Relaxed surfaces of Re2SeS3 (P-1)

Miller indices refer to the conventional cell with roughly a = 6.4 Å, b = 6.4 Å, c = 6.6 Å, alpha = 118.8°, beta = 91.2°, gamma = 104.3°. A slab's termination, or an adsorbate's site, needn't be the most stable one. Unless it was free, the lattice is the bulk crystal's, which may come from another functional.

A (100) slab (8 Re, 12 S and 4 Se atoms), relaxed in r2SCAN+rVV10:
24
Lattice="6.4342 0 0 -3.1804 5.7552 0 0 0 24.2118" pbc="T T F"
S 0.917 4.391 7.247
S 4.033 4.143 7.471
Se 2.383 1.317 7.668
S -0.71 1.468 7.681
Re -0.542 3.661 8.95
Re 4.252 0.175 9.012
Re 2.25 3.54 8.983
Re 0.61 0.054 9.05
S 0.78 2.246 10.316
Se 4.117 2.396 10.328
S -0.71 5.334 10.527
S 2.402 5.079 10.748
S -0.678 3.368 13.463
S 2.434 3.114 13.685
Se 0.787 0.296 13.884
S 4.125 0.446 13.896
Re 0.653 2.517 15.2
Re 4.295 2.638 15.162
Re -0.526 4.908 15.228
Re 2.266 4.786 15.262
S 5.615 1.225 16.531
Se 2.521 1.375 16.544
S -2.308 4.305 16.741
S 0.807 4.056 16.965
